Tetragonal Zr4RuRh from first principles

Zr4RuRh was built from Zr4RuPd (P4/mmm; itself a constructed crystal) by replacing Pd by Rh.

r2SCAN: meta-GGA DFT (our DFT code), gave the structure
PBEsol: plane-wave DFT (our DFT code), relaxed for itself

Computing times, on virtual CPUs of a shared AMD EPYC server
Method | k-points | One run
r2SCAN (our DFT code) | 11×11×4 | 50 s on 1 CPU
PBEsol (our DFT code) | 11×11×4 | 24 s on 1 CPU
revTPSS (VASP) | 11×11×4 | not given
HSE06 (our DFT code) | 9×9×3 | 40 s on 4 CPUs
HSE12s (our DFT code) | 9×9×3 | 40 s on 4 CPUs
One run is the wall time to compute the 6-atom cell from scratch, at fixed geometry with those k-points, plus any analysis of its bands, orbitals and charges, which differs between methods.

The plasma energy is the unscreened one, from the bands' slopes on the Fermi surface, which was sampled on a fine grid of its own, and not on the k-mesh. It is not the plasmon's energy, which is shifted by transitions between bands. Among metals that have been measured, Drude fits to optical data mostly come within 10% of such values for simple and noble metals. They are up to about 40% lower for transition metals and their compounds, and lower still for strongly correlated ones. The mean over directions is a root mean square, and can be far from the value in any one direction: here the values in the basal plane and along c differ by a factor of up to 1.6. The resistivity is only the part that phonons cause in a perfect, ordered crystal, by the Boltzmann equation with harmonic phonons and no thermal expansion. In tests, half of 74 compounds measured 1.1 to 2 times r2SCAN's value, or 1.2 to 2.1 times PBEsol's, in part from their defects. A quarter measured more, carbides often several times as much, and a few about a third less than was computed. The mean over directions is the inverse of the mean conductivity, and is near a polycrystal's value.

Method | Formation energy (eV/atom) | Volume per atom (Å³) | Resistivity from phonons at 300 K (mean over directions), in μΩ cm | Drude plasma energy (mean over directions), in eV
r2SCAN | −0.529 | 19.13 | 30.1 | 3.81
PBEsol | −0.489 | 18.55 | 26.4 | 3.95

It has no band gap in r2SCAN. It has none in HSE06 or HSE12s either. MN12-L in the program VASP has no result, as it failed a test of convergence.

At 0 K, r2SCAN finds no imaginary vibration in a supercell of 192 atoms.

data_Zr4RuRh
_symmetry_space_group_name_H-M 'P4/mmm'
_symmetry_Int_Tables_number 123
_cell_length_a 3.296
_cell_length_b 3.296
_cell_length_c 10.568
_cell_angle_alpha 90
_cell_angle_beta 90
_cell_angle_gamma 90
loop_
_atom_site_label
_atom_site_fract_x
_atom_site_fract_y
_atom_site_fract_z
Zr1 0 0 0.3456
Zr2 0.5 0.5 0.1524
Ru1 0 0 0
Rh1 0.5 0.5 0.5